Relaxed structures from a DFT study of the 180° domain wall on (010) in polar orthorhombic (Pca21) Hf0.917Y0.042Nb0.042O2

They can include metastable forms and reference structures, such as a clean host or a free molecule. Learned potentials proposed many of the starting structures, and made any amorphous part.

The alloy with the wall at one place (Hf66Nb3O144Y3), relaxed in r2SCAN+rVV10:
216
Lattice="5.0515 5.238 0 -5.0515 5.238 0 -0.029 -0.1666 45.4832" pbc="T T T"
O -1.321 6.894 0.04
O 1.348 3.642 0.205
O 1.28 8.9 0.211
Hf -2.497 5.239 1.193
Hf 2.568 5.227 1.21
Hf 0.115 2.376 1.302
Hf 0.164 7.561 1.33
O 4.336 5.791 2.026
O -0.676 5.723 2.178
O -3.288 6.892 2.313
O 1.825 6.896 2.322
O -3.14 4.261 2.824
O -0.857 8.415 2.78
O -0.691 3.153 2.949
O 1.781 4.33 2.877
Hf 2.533 2.658 3.946
Hf 0.026 4.955 3.907
Y 0.05 10.238 3.86
Hf -2.495 2.655 3.964
O 1.291 6.325 4.93
O -1.206 6.5 4.874
O -1.26 1.327 4.991
O -3.706 6.404 4.997
O 1.281 3.75 5.304
O -1.216 3.92 5.297
O 1.342 8.932 5.347
O -1.27 9.056 5.355
Hf 0.043 2.35 6.274
Hf -2.485 5.29 6.267
Hf 2.572 5.28 6.261
Hf 0.028 7.577 6.256
O -0.689 5.836 7.288
O 4.382 5.824 7.293
O -3.213 7.036 7.326
O 1.829 7.017 7.325
O -0.661 3.216 7.989
O -3.172 4.438 8
O 1.874 4.435 7.993
O -0.634 8.435 8.005
Hf -2.47 2.677 8.944
Hf 2.587 2.672 8.943
Hf 0.068 4.972 8.944
Hf 0.067 10.206 8.939
O -1.22 1.313 9.96
O -3.747 6.33 9.992
O 1.305 6.327 10.043
O -1.22 6.55 9.973
O 1.337 3.688 10.328
O -1.182 3.95 10.338
O -1.19 9.176 10.337
O 1.343 8.934 10.36
Hf 0.032 2.36 11.291
Hf -2.475 5.284 11.302
Hf 2.581 5.25 11.302
Hf 0.02 7.616 11.293
O 4.3 5.887 12.342
O -0.747 5.915 12.377
O -3.321 6.975 12.413
O 1.796 7.039 12.486
O 1.779 4.415 12.934
O -0.71 8.504 12.944
O -0.806 3.232 12.955
O -3.189 4.41 12.984
Hf 0.112 10.294 13.946
Nb -2.427 2.643 13.969
Hf 0.084 5.066 14.002
Hf -2.424 7.876 13.97
O -1.27 1.493 15.043
O 1.3 8.76 15.144
O 1.245 3.561 15.174
O -1.285 4.098 15.179
O 3.808 4.14 15.191
O -3.818 6.249 15.231
O 1.292 6.263 15.19
O -1.247 6.636 15.16
Hf -0.078 2.594 16.436
Hf -2.605 5.05 16.445
Hf -0.077 7.834 16.43
Hf 2.416 5.009 16.454
O -1.794 3.254 17.421
O 0.722 4.357 17.43
O -1.807 8.466 17.396
O 0.738 9.6 17.403
O 3.424 5.94 17.916
O 0.87 1.717 17.98
O -1.66 5.918 17.977
O 0.869 6.934 17.965
Hf 0.043 0.045 19.078
Hf 0.023 5.279 19.104
Hf -2.493 7.601 19.1
Hf 2.552 7.591 19.083
O 1.26 3.714 20.049
O -1.264 3.925 20.044
O 3.791 3.938 19.963
O 1.264 8.946 20.022
O -1.241 1.278 20.395
O -3.762 6.347 20.423
O 1.286 6.336 20.409
O -1.229 6.529 20.394
Hf -0.015 2.675 21.433
Hf 2.538 4.943 21.43
Hf -2.521 4.955 21.442
Hf 0.017 7.919 21.43
O -1.763 8.458 22.268
O -1.866 3.151 22.358
O -4.332 4.43 22.402
O 0.745 4.383 22.453
O 0.549 1.77 23.101
O -1.76 5.758 23.076
O 0.685 7.045 23.125
O 3.165 5.781 23.153
Hf -0.015 0.056 24.12
Hf -0.011 5.305 24.149
Y -2.565 7.628 24.099
Hf 2.511 7.584 24.109
O -1.309 3.887 25.064
O 1.241 8.974 25.084
O 1.176 3.817 25.232
O 3.803 3.973 25.166
O -1.295 1.305 25.483
O -3.862 6.322 25.531
O 1.257 6.399 25.514
O -1.241 6.452 25.567
Hf -2.547 4.97 26.446
Hf -0.051 2.661 26.461
Hf 2.515 4.998 26.457
Hf -0.042 7.935 26.453
O -1.875 3.203 27.437
O 3.147 3.205 27.434
O -4.366 4.42 27.485
O 0.601 4.503 27.581
O 3.205 5.861 28.146
O 0.686 1.842 28.158
O -1.815 5.808 28.201
O 0.609 7.044 28.198
Hf -0.024 0.091 29.149
Hf 2.474 7.602 29.131
Nb -0.036 5.321 29.165
Hf -2.549 7.611 29.157
O 3.755 3.945 30.043
O 1.204 3.788 30.088
O -1.271 3.983 30.076
O 1.24 8.982 30.123
O 1.186 6.315 30.45
O -1.329 1.329 30.506
O -3.826 6.396 30.527
O -1.274 6.544 30.487
Hf -0.059 2.714 31.5
Hf -2.571 4.994 31.508
Hf 2.493 4.974 31.494
Hf -0.042 7.969 31.494
O 3.223 3.251 32.331
O -1.914 3.196 32.412
O 0.687 4.427 32.5
O -4.394 4.475 32.484
O 0.483 1.821 33.184
O -1.822 5.787 33.156
O 3.105 5.812 33.229
O 0.639 7.082 33.178
Hf -0.075 0.104 34.202
Hf -0.055 5.342 34.203
Hf 2.466 7.62 34.173
Y -2.606 7.657 34.167
O -1.351 3.921 35.135
O 1.139 3.86 35.239
O 3.753 4.005 35.246
O 1.196 9.019 35.16
O 1.139 1.136 35.618
O -1.354 1.349 35.564
O 1.205 6.445 35.563
O -1.288 6.486 35.645
Hf -0.086 2.733 36.519
Hf -2.599 5.009 36.509
Hf 2.437 5.03 36.527
Hf -0.083 7.969 36.517
O -1.897 3.267 37.54
O 3.133 3.256 37.538
O -4.408 4.456 37.579
O 0.626 4.481 37.574
O 3.117 5.889 38.249
O 0.58 1.878 38.259
O -1.965 5.867 38.269
O 0.585 7.113 38.254
Hf -0.119 0.121 39.2
Hf 2.394 2.405 39.19
Hf -0.13 5.352 39.196
Hf 2.391 7.652 39.202
O 1.144 3.77 40.24
O -1.378 3.986 40.224
O 3.678 3.983 40.2
O 1.146 9.008 40.303
O 1.108 1.141 40.626
O -1.411 1.387 40.582
O 1.112 6.374 40.594
O -1.405 6.611 40.592
Hf -2.622 5.045 41.538
Hf 2.412 5.02 41.517
Hf -0.13 2.727 41.571
Hf -0.139 7.93 41.572
O 3.175 3.335 42.581
O -1.865 3.373 42.638
O 0.716 4.438 42.657
O -4.387 4.488 42.752
O -1.899 5.979 43.182
O 3.233 5.976 43.153
O 0.628 7.134 43.241
O 0.588 1.898 43.266
Nb -0.253 0.125 44.162
Hf 2.386 2.454 44.242
Hf -0.229 5.318 44.183
Hf 2.373 7.722 44.293
O 3.721 4.11 45.135
O -1.338 4.019 45.318
O -1.317 1.488 45.434
O -3.881 6.05 45.367
O 1.242 6.069 45.411

The alloy with the wall at one place (Hf66Nb3O144Y3), relaxed in r2SCAN+rVV10:
216
Lattice="5.0515 5.238 0 -5.0515 5.238 0 -0.029 -0.1666 45.4832" pbc="T T T"
O -1.367 6.895 0.052
O 1.309 3.635 0.225
O 1.242 8.892 0.234
Hf -2.54 5.232 1.202
Hf 2.525 5.222 1.218
Hf 0.076 2.364 1.314
Hf 0.123 7.55 1.34
O 4.297 5.776 2.034
O -0.714 5.708 2.185
O -3.327 6.882 2.324
O 1.786 6.886 2.333
O -3.172 4.254 2.841
O -0.892 8.398 2.799
O 1.746 4.322 2.892
O -0.728 3.138 2.964
Hf -0.015 4.941 3.916
Y 0.009 10.224 3.87
Hf -2.536 2.644 3.975
Hf 2.492 2.647 3.957
O 1.249 6.314 4.939
O -1.248 6.484 4.884
O -3.748 6.392 5.005
O 3.75 6.55 5
O 1.24 3.739 5.317
O -1.256 3.904 5.31
O 1.3 8.921 5.36
O -1.311 9.041 5.37
Hf 0.003 2.335 6.281
Hf -2.526 5.277 6.275
Hf 2.531 5.268 6.27
Hf -0.012 7.561 6.265
O -0.718 5.813 7.289
O 4.351 5.804 7.298
O -3.241 7.029 7.326
O 1.8 7.01 7.326
O -0.696 3.193 8.007
O -3.209 4.427 8.017
O 1.836 4.426 8.009
O -0.671 8.413 8.023
Hf 0.018 10.184 8.95
Hf -2.517 2.665 8.957
Hf 2.536 2.664 8.953
Hf 0.018 4.949 8.954
O -1.265 1.283 9.963
O -3.791 6.33 9.973
O 1.264 6.33 10.026
O -1.266 6.517 9.96
O 1.287 3.7 10.349
O -1.233 3.909 10.357
O 1.291 8.942 10.383
O -1.242 9.139 10.358
Hf 0.002 2.331 11.297
Hf -2.512 5.286 11.293
Hf 2.546 5.254 11.297
Hf -0.02 7.582 11.289
O -0.685 5.826 12.301
O 4.362 5.807 12.294
O -3.239 7.023 12.326
O 1.873 7.084 12.403
O -0.78 3.178 13.02
O -3.178 4.399 13.037
O 1.786 4.425 12.983
O -0.712 8.443 12.992
Nb -2.547 2.674 13.992
Hf 2.519 2.682 13.992
Hf -0.022 4.964 13.993
Hf 0.002 10.197 13.97
O -1.307 1.363 14.911
O 1.271 6.363 14.92
O -3.815 6.324 14.964
O -1.268 6.547 14.954
O 1.241 3.736 15.337
O -1.305 3.916 15.327
O 3.792 3.952 15.336
O 1.279 8.894 15.279
Hf -0.02 2.364 16.346
Hf -2.543 5.315 16.346
Hf 2.498 5.306 16.343
Hf -0.027 7.588 16.354
O 1.806 1.839 17.282
O -0.733 5.833 17.293
O 4.315 5.843 17.271
O 1.783 7.054 17.3
O -0.769 3.231 17.991
O -3.318 4.418 17.957
O 1.765 4.44 17.992
O -0.766 8.458 17.998
Hf -2.588 2.697 19.024
Hf 2.461 2.686 19.03
Hf -0.051 4.981 19.031
Hf -0.073 10.221 19.015
O -3.841 6.359 19.893
O -1.318 1.313 19.955
O 1.211 6.366 19.968
O -1.312 6.548 19.988
O 1.179 3.739 20.336
O -1.34 3.952 20.339
O 1.189 9 20.347
O 3.707 3.94 20.35
Hf -0.098 2.375 21.36
Hf -2.608 5.329 21.356
Hf 2.443 5.306 21.38
Hf -0.063 7.625 21.37
O 1.594 1.746 22.272
O 1.701 7.071 22.345
O 4.159 5.924 22.407
O -0.911 5.981 22.476
O -0.793 3.271 22.999
O -3.253 4.475 23.044
O 1.658 4.484 22.98
O -0.656 8.583 22.971
Hf -2.538 2.631 24.028
Y -2.498 7.791 24.027
Hf 0.027 10.302 24.021
Hf -0.017 5.049 24.079
O -1.331 1.365 25.225
O -1.355 4.018 25.249
O 1.235 6.333 25.209
O 3.784 4.095 25.28
O -3.89 6.281 25.331
O 1.207 8.853 25.267
O 1.15 3.675 25.354
O -1.269 6.497 25.424
Hf -0.156 2.57 26.443
Hf 2.422 5.078 26.415
Hf -2.637 5.058 26.483
Hf -0.146 7.887 26.481
O -1.862 3.257 27.493
O 3.146 3.254 27.471
O -4.368 4.425 27.536
O 0.628 4.528 27.62
O 3.274 5.947 28.033
O 0.749 1.812 28.084
O 0.671 7.026 28.131
O -1.768 5.876 28.165
Hf -0.059 0.105 29.139
Hf 2.437 7.639 29.118
Nb -0.065 5.312 29.163
Hf -2.581 7.651 29.157
O 1.158 3.775 30.113
O -1.313 4.028 30.098
O 3.706 3.996 30.056
O 1.2 8.982 30.143
O 1.142 6.311 30.43
O 1.179 1.166 30.515
O -1.379 1.365 30.484
O -1.316 6.587 30.483
Hf -0.108 2.725 31.509
Hf -2.617 5.021 31.513
Hf 2.446 4.997 31.503
Hf -0.086 7.985 31.502
O 3.192 3.281 32.348
O -1.95 3.221 32.426
O 0.652 4.439 32.515
O -4.428 4.491 32.499
O 0.452 1.832 33.187
O -1.855 5.813 33.157
O 3.075 5.839 33.229
O 0.609 7.092 33.176
Hf -0.117 0.119 34.207
Y 2.401 2.439 34.172
Hf -0.099 5.357 34.207
Hf 2.424 7.64 34.178
O -1.395 3.94 35.144
O 1.095 3.875 35.249
O 1.152 9.032 35.17
O 3.709 4.024 35.256
O 1.094 1.15 35.626
O -1.4 1.368 35.571
O 1.159 6.459 35.569
O -1.334 6.505 35.653
Hf -0.131 2.747 36.526
Hf -2.643 5.025 36.515
Hf 2.392 5.046 36.533
Hf -0.128 7.984 36.524
O -1.94 3.282 37.55
O 3.09 3.272 37.547
O -4.451 4.47 37.589
O 0.583 4.495 37.584
O 0.536 1.892 38.268
O -2.009 5.881 38.278
O 3.073 5.903 38.258
O 0.54 7.126 38.262
Hf -0.165 0.134 39.206
Hf 2.35 2.418 39.197
Hf -0.175 5.365 39.203
Hf 2.346 7.664 39.208
O 1.1 3.782 40.248
O -1.421 3.998 40.233
O 3.635 3.994 40.209
O 1.101 9.019 40.312
O 1.061 1.152 40.636
O -1.457 1.399 40.592
O 1.066 6.385 40.604
O -1.451 6.623 40.601
Hf 2.367 5.03 41.522
Hf -2.668 5.054 41.544
Hf -0.175 2.737 41.579
Hf -0.184 7.941 41.58
O 3.13 3.346 42.591
O -1.909 3.383 42.648
O 0.673 4.447 42.665
O -4.431 4.497 42.761
O -1.947 5.99 43.189
O 3.185 5.987 43.162
O 0.54 1.909 43.278
O 0.58 7.145 43.253
Nb -0.302 0.133 44.166
Hf -0.278 5.325 44.186
Hf 2.342 2.459 44.251
Hf 2.33 7.727 44.301
O 3.678 4.112 45.14
O -1.383 4.022 45.319
O -1.364 1.489 45.449
O -3.926 6.045 45.375
O 1.197 6.063 45.417

The alloy with the wall at one place (Hf66Nb3O144Y3), relaxed in r2SCAN+rVV10:
216
Lattice="5.0515 5.238 0 -5.0515 5.238 0 -0.029 -0.1666 45.4832" pbc="T T T"
O -1.375 6.901 0.054
O 1.298 3.642 0.225
O 1.23 8.9 0.233
Hf -2.548 5.239 1.204
Hf 2.517 5.229 1.22
Hf 0.068 2.37 1.316
Hf 0.115 7.557 1.343
O 4.289 5.783 2.035
O -0.722 5.714 2.186
O -3.335 6.889 2.325
O 1.778 6.894 2.334
O -3.181 4.26 2.841
O -0.9 8.407 2.799
O 1.738 4.328 2.892
O -0.735 3.146 2.964
Hf -0.022 4.949 3.917
Y 0.002 10.231 3.871
Hf -2.542 2.651 3.977
Hf 2.486 2.654 3.959
O 1.243 6.321 4.939
O -1.254 6.492 4.884
O -3.754 6.398 5.005
O 3.744 6.557 5
O 1.234 3.747 5.318
O -1.262 3.91 5.311
O 1.294 8.929 5.36
O -1.317 9.047 5.37
Hf -0.002 2.342 6.282
Hf -2.531 5.284 6.276
Hf 2.526 5.275 6.271
Hf -0.017 7.567 6.266
O -0.721 5.819 7.289
O 4.347 5.81 7.297
O -3.244 7.037 7.325
O 1.797 7.017 7.326
O -0.699 3.2 8.007
O -3.212 4.434 8.017
O 1.834 4.432 8.009
O -0.674 8.42 8.023
Hf -2.52 2.672 8.957
Hf 2.534 2.67 8.954
Hf 0.016 4.957 8.955
Hf 0.016 10.191 8.95
O -1.266 1.29 9.961
O -3.792 6.337 9.971
O 1.263 6.338 10.024
O -1.268 6.523 9.958
O 1.285 3.708 10.349
O -1.235 3.914 10.356
O 1.29 8.95 10.383
O -1.244 9.145 10.357
Hf 0.002 2.338 11.296
Hf -2.512 5.293 11.293
Hf 2.545 5.262 11.296
Hf -0.02 7.589 11.288
O -0.682 5.831 12.298
O 4.364 5.812 12.291
O -3.236 7.031 12.323
O 1.876 7.092 12.399
O -0.777 3.184 13.019
O -3.175 4.406 13.037
O 1.789 4.432 12.982
O -0.709 8.45 12.991
Nb -2.546 2.681 13.991
Hf 2.521 2.689 13.991
Hf -0.02 4.969 13.991
Hf 0.004 10.204 13.969
O -1.304 1.367 14.906
O 1.275 6.372 14.915
O -1.265 6.552 14.947
O -3.812 6.332 14.96
O 1.244 3.745 15.337
O -1.302 3.918 15.325
O 3.794 3.955 15.334
O 1.282 8.903 15.278
Hf -0.014 2.367 16.341
Hf -2.537 5.323 16.341
Hf 2.504 5.314 16.34
Hf -0.022 7.591 16.349
O 1.82 1.85 17.273
O -0.716 5.831 17.278
O 4.329 5.843 17.26
O 1.797 7.065 17.291
O -0.757 3.234 17.991
O -3.304 4.429 17.959
O 1.779 4.45 17.994
O -0.756 8.46 17.998
Hf -2.583 2.707 19.021
Hf 2.464 2.695 19.029
Hf -0.051 4.981 19.028
Hf -0.07 10.218 19.012
O -1.314 1.303 19.929
O -3.846 6.375 19.874
O 1.211 6.385 19.949
O -1.309 6.536 19.952
O 1.185 3.767 20.334
O -1.331 3.931 20.348
O 1.196 9.022 20.347
O 3.718 3.918 20.364
Hf -0.072 2.36 21.344
Hf -2.593 5.344 21.344
Hf 2.463 5.331 21.355
Hf -0.041 7.607 21.352
O 1.71 1.827 22.185
O 4.275 5.857 22.321
O 1.816 7.136 22.268
O -0.801 5.906 22.371
O -0.733 3.238 23.044
O 1.706 4.534 22.994
O -0.59 8.514 23.026
O -3.211 4.517 23.076
Hf -2.568 2.706 24.022
Y 2.506 2.663 24.013
Hf -0.037 10.244 24.037
Hf -0.048 4.988 24.063
O -1.304 1.337 25.026
O 1.248 6.397 24.979
O -3.867 6.32 25.112
O -1.243 6.488 25.172
O -1.324 3.916 25.418
O 3.794 4.006 25.428
O 1.234 8.978 25.392
O 1.177 3.821 25.477
Hf -0.044 2.385 26.389
Hf -2.587 5.284 26.384
Hf 2.459 5.318 26.364
Hf -0.03 7.661 26.382
O 1.692 7.04 27.407
O 1.695 1.771 27.465
O 4.154 5.956 27.501
O -0.812 5.868 27.588
O -3.315 4.404 28.03
O -0.823 8.502 28.002
O -0.744 3.268 28.078
O 1.652 4.479 28.065
Hf -2.492 2.617 29.032
Hf 0.032 10.295 29.042
Hf 2.536 2.634 29.081
Nb 0.013 5.053 29.076
O 3.707 4.132 30.21
O -1.308 4.151 30.245
O 1.157 6.207 30.169
O -1.316 6.645 30.24
O -1.396 1.426 30.347
O 1.17 3.604 30.276
O -3.873 6.293 30.272
O 1.208 8.793 30.276
Hf -0.168 2.645 31.517
Hf -2.706 5.058 31.527
Hf 2.384 5.056 31.521
Hf -0.181 7.891 31.516
O 3.213 3.339 32.409
O -1.897 3.268 32.494
O 0.685 4.386 32.577
O 0.657 9.649 32.552
O -1.75 5.91 33.041
O 0.591 1.708 33.076
O 0.713 7.005 33.086
O 3.163 5.901 33.177
Hf -0.123 0.091 34.196
Y 2.383 2.45 34.169
Hf -0.105 5.337 34.194
Hf 2.412 7.656 34.173
O -1.422 3.969 35.152
O 1.126 9.008 35.188
O 1.071 3.851 35.27
O 3.685 4.038 35.267
O 1.135 6.441 35.547
O 1.068 1.137 35.608
O -1.418 1.385 35.557
O -1.361 6.516 35.635
Hf -0.156 2.743 36.536
Hf -2.666 5.033 36.522
Hf 2.368 5.051 36.537
Hf -0.156 7.977 36.529
O -1.954 3.289 37.557
O 3.077 3.278 37.556
O -4.465 4.468 37.597
O 0.57 4.495 37.594
O 0.529 1.889 38.265
O -2.016 5.889 38.275
O 3.066 5.912 38.253
O 0.533 7.123 38.257
Hf -0.179 0.134 39.209
Hf 2.335 2.422 39.202
Hf -0.189 5.366 39.208
Hf 2.331 7.669 39.211
O -1.437 4.003 40.236
O 3.619 3.999 40.214
O 1.085 3.782 40.254
O 1.086 9.02 40.316
O 1.047 1.153 40.637
O -1.472 1.404 40.592
O 1.052 6.387 40.605
O -1.466 6.627 40.602
Hf 2.353 5.035 41.528
Hf -2.682 5.059 41.548
Hf -0.19 2.74 41.583
Hf -0.199 7.944 41.584
O 3.117 3.35 42.594
O -1.924 3.387 42.65
O 0.659 4.451 42.667
O -4.444 4.501 42.763
O -1.955 5.994 43.191
O 3.176 5.991 43.164
O 0.531 1.912 43.279
O 0.571 7.149 43.254
Nb -0.311 0.138 44.17
Hf -0.287 5.331 44.19
Hf 2.332 2.463 44.254
Hf 2.32 7.732 44.305
O 3.667 4.117 45.142
O -1.394 4.027 45.32
O -1.371 1.495 45.45
O -3.934 6.051 45.376
O 1.189 6.07 45.419
